Relaxed structures: I4/mmm Ba2ZrO4(110) on I-42d ZnSnAs2(101)

2 cells of Ba2ZrO4(110) on 2 of ZnSnAs2(101), with [1-10] along [010]; the film is strained by −1.1% and −2.5% in the plane and +1.4% along its normal. The learned potential PET-MAD placed the film on the substrate, for up to three pairs of terminations. DFT then relaxed up to 6 Å on each side of the interface, with the rest of the substrate held and the rest of the film rigid, and the same atoms of each slab alone.

The interface (40 As, 28 Ba, 56 O, 20 Sn, 20 Zn and 14 Zr atoms), relaxed in r2SCAN+rVV10:
178
Lattice="5.8506 0 0 0 13.0893 0 0 0 61.44" pbc="T T F"
As 1.704 2.165 6.957
Zn 0.044 0.653 7.51
Zn 0.465 3.813 8.235
As 1.624 5.968 8.239
As 4.279 12.252 8.321
Sn 2.922 1.294 9.097
Sn 0.326 7.775 9.546
As 1.692 9.927 9.555
As 4.544 3.259 9.801
Sn 2.955 5.232 10.391
Sn 5.843 11.761 10.394
As 1.464 0.705 11.215
As 4.315 7.309 11.255
Zn 0.029 2.613 11.745
Zn 2.841 9.264 11.669
As 1.333 4.598 12.374
As 4.239 11.142 12.381
Zn 2.925 0.01 13.029
Zn 0 6.555 13.029
As 4.388 1.912 13.56
As 1.463 8.457 13.56
Sn 2.925 3.936 14.337
Sn 0 10.481 14.337
As 4.526 5.899 14.991
As 1.6 12.444 14.991
Sn 0 1.318 15.645
Sn 2.925 7.862 15.645
As 1.463 3.342 16.423
As 4.388 9.887 16.423
Zn 0 5.244 16.954
Zn 2.925 11.789 16.954
As 4.25 0.662 17.608
As 1.325 7.207 17.608
Zn 2.925 2.625 18.262
Zn 0 9.17 18.262
As 4.388 4.527 18.793
As 1.463 11.072 18.793
Sn 0 0.007 19.571
Sn 2.925 6.551 19.571
As 1.6 1.97 20.225
As 4.526 8.515 20.225
Sn 0 3.933 20.879
Sn 2.925 10.478 20.879
As 1.463 5.957 21.656
As 4.388 12.502 21.656
Zn 2.925 1.314 22.188
Zn 0 7.859 22.188
As 4.25 3.277 22.842
As 1.325 9.822 22.842
Zn 2.925 5.24 23.496
Zn 0 11.785 23.496
As 1.463 0.597 24.027
As 4.388 7.142 24.027
Sn 0 2.622 24.804
Sn 2.925 9.167 24.804
As 1.6 4.585 25.459
As 4.526 11.13 25.459
Sn 2.925 0.003 26.113
Sn 0 6.548 26.113
As 4.388 2.028 26.89
As 1.463 8.573 26.89
Zn 2.925 3.929 27.421
Zn 0 10.474 27.421
As 4.257 5.87 28.077
As 1.332 12.439 28.08
Zn 2.962 7.833 28.706
Zn 5.833 1.322 28.753
As 4.375 9.771 29.193
As 1.476 3.198 29.267
Sn 5.8 5.157 30.085
Sn 2.992 11.847 30.053
As 1.645 7.121 30.641
As 4.577 0.687 30.762
Sn 0.113 9.176 31.206
Sn 2.756 2.479 31.48
As 1.383 11.334 32.081
As 4.497 4.38 32.225
Zn 2.775 6.08 32.556
As 4.193 8.257 32.803
Zn 3.265 10.379 33.357
Ba 5.82 1.178 33.964
O 4.377 11.9 34.076
O 1.765 5.69 34.162
O 2.406 1.023 35.015
O 2.602 10.184 35.332
Ba 2.911 3.507 35.378
O 5.687 3.475 35.408
Zr 0.122 5.522 35.369
Ba 5.837 10.14 35.437
Zr 2.963 12.27 35.493
Ba 2.866 7.581 35.66
O 5.74 7.557 35.678
O 4.251 5.501 36.776
O 1.352 5.449 36.937
O 1.409 12.101 36.92
O 4.257 12.283 36.977
O 2.888 3.386 38.309
Ba 5.784 3.505 38.298
O 5.697 9.989 38.275
Zr 2.897 5.451 38.389
Ba 5.79 7.41 38.422
O 2.836 7.567 38.412
Ba 2.877 10.159 38.43
Zr 5.814 12.121 38.367
Ba 2.84 0.894 38.563
O 5.83 1.047 38.727
O 1.409 5.435 39.893
O 4.334 5.435 39.893
O 1.409 11.98 39.893
O 4.334 11.98 39.893
Ba 5.798 0.817 41.392
O 2.87 0.978 41.391
O 5.799 3.347 41.394
Ba 2.871 3.508 41.392
Zr 5.797 5.435 41.392
Ba 2.873 7.362 41.392
O 5.795 7.523 41.391
O 2.874 9.892 41.394
Ba 5.796 10.053 41.392
Zr 2.871 11.98 41.392
O 1.409 5.435 42.891
O 4.334 5.435 42.891
O 1.409 11.98 42.891
O 4.334 11.98 42.891
Ba 2.873 0.817 44.39
O 5.795 0.978 44.389
O 2.874 3.347 44.392
Ba 5.796 3.508 44.39
Zr 2.871 5.435 44.39
Ba 5.798 7.362 44.39
O 2.87 7.523 44.389
O 5.799 9.892 44.392
Ba 2.871 10.053 44.39
Zr 5.797 11.98 44.39
O 1.409 5.435 45.889
O 4.334 5.435 45.889
O 1.409 11.98 45.889
O 4.334 11.98 45.889
Ba 5.798 0.817 47.388
O 2.87 0.978 47.386
O 5.799 3.347 47.39
Ba 2.871 3.508 47.388
Zr 5.797 5.435 47.388
Ba 2.873 7.362 47.388
O 5.795 7.523 47.386
O 2.874 9.892 47.39
Ba 5.796 10.053 47.388
Zr 2.871 11.98 47.388
O 1.409 5.435 48.887
O 4.334 5.435 48.887
O 1.409 11.98 48.887
O 4.334 11.98 48.887
Ba 2.865 0.804 50.365
O 5.78 0.991 50.421
O 2.859 3.336 50.424
Ba 5.788 3.524 50.365
Zr 2.906 5.436 50.417
Ba 5.79 7.349 50.365
O 2.854 7.535 50.421
O 5.784 9.881 50.424
Ba 2.863 10.068 50.365
Zr 5.831 11.98 50.417
O 1.302 5.436 51.764
O 4.227 11.98 51.764
O 4.267 5.436 51.948
O 1.342 11.981 51.948
Ba 0.062 0.898 53.373
Ba 2.988 3.434 53.379
Zr 0.22 5.437 53.429
Ba 2.988 7.443 53.373
Ba 0.062 9.978 53.379
Zr 3.145 11.982 53.429
O 2.652 0.873 53.495
O 5.576 3.458 53.502
O 5.577 7.418 53.495
O 2.651 10.003 53.502
O 1.859 5.441 54.492
O 4.785 11.985 54.492

The strained slab of I4/mmm Ba2ZrO4(110) alone (28 Ba, 56 O and 14 Zr atoms), relaxed in r2SCAN+rVV10:
98
Lattice="5.8506 0 0 0 13.0893 0 0 0 33.6" pbc="T T F"
O 1.879 5.412 6.695
O 4.804 11.956 6.695
O 2.696 0.851 7.729
O 5.62 3.425 7.722
O 5.621 7.395 7.729
O 2.695 9.97 7.722
Ba 0.094 0.861 7.819
Ba 3.019 3.415 7.816
Zr 0.248 5.41 7.773
Ba 3.019 7.406 7.819
Ba 0.094 9.959 7.816
Zr 3.174 11.954 7.773
O 4.319 5.408 9.248
O 1.393 11.952 9.248
O 1.354 5.407 9.423
O 4.279 11.952 9.423
Ba 2.906 0.772 10.819
O 5.821 0.959 10.769
O 2.896 3.312 10.771
Ba 5.832 3.5 10.82
Zr 2.948 5.408 10.778
Ba 5.831 7.316 10.819
O 2.896 7.504 10.769
O 5.821 9.857 10.771
Ba 2.906 10.045 10.82
Zr 0.023 11.952 10.778
O 1.451 5.408 12.303
O 4.377 5.408 12.303
O 1.451 11.953 12.303
O 4.377 11.952 12.303
Ba 5.84 0.79 13.802
O 2.913 0.951 13.8
O 5.841 3.32 13.804
Ba 2.913 3.481 13.802
Zr 5.839 5.408 13.802
Ba 2.915 7.334 13.802
O 5.838 7.496 13.8
O 2.916 9.865 13.804
Ba 5.839 10.026 13.802
Zr 2.914 11.952 13.802
O 1.451 5.408 15.301
O 4.377 5.408 15.301
O 1.451 11.952 15.301
O 4.377 11.953 15.301
Ba 2.915 0.79 16.8
O 5.838 0.951 16.798
O 2.916 3.32 16.802
Ba 5.839 3.481 16.8
Zr 2.914 5.408 16.8
Ba 5.84 7.334 16.8
O 2.913 7.496 16.798
O 5.841 9.865 16.802
Ba 2.913 10.026 16.8
Zr 5.839 11.952 16.8
O 1.451 5.408 18.299
O 4.377 5.408 18.299
O 1.451 11.953 18.299
O 4.377 11.952 18.299
Ba 5.84 0.79 19.797
O 2.913 0.951 19.796
O 5.841 3.32 19.8
Ba 2.913 3.481 19.798
Zr 5.839 5.408 19.798
Ba 2.915 7.334 19.797
O 5.838 7.496 19.796
O 2.916 9.865 19.8
Ba 5.839 10.026 19.798
Zr 2.914 11.952 19.798
O 1.451 5.408 21.297
O 4.377 5.408 21.297
O 1.451 11.952 21.297
O 4.377 11.953 21.297
Ba 2.908 0.777 22.775
O 5.822 0.963 22.831
O 2.901 3.309 22.834
Ba 5.831 3.496 22.775
Zr 2.948 5.408 22.827
Ba 5.833 7.322 22.775
O 2.897 7.508 22.831
O 5.827 9.853 22.834
Ba 2.905 10.041 22.775
Zr 0.023 11.953 22.827
O 1.345 5.408 24.174
O 4.27 11.953 24.174
O 4.31 5.409 24.357
O 1.385 11.953 24.357
Ba 0.105 0.871 25.782
Ba 3.03 3.406 25.789
Zr 0.263 5.41 25.839
Ba 3.03 7.415 25.782
Ba 0.105 9.951 25.789
Zr 3.188 11.955 25.839
O 2.694 0.846 25.905
O 5.619 3.431 25.912
O 5.62 7.391 25.905
O 2.693 9.976 25.912
O 1.902 5.413 26.902
O 4.827 11.958 26.902
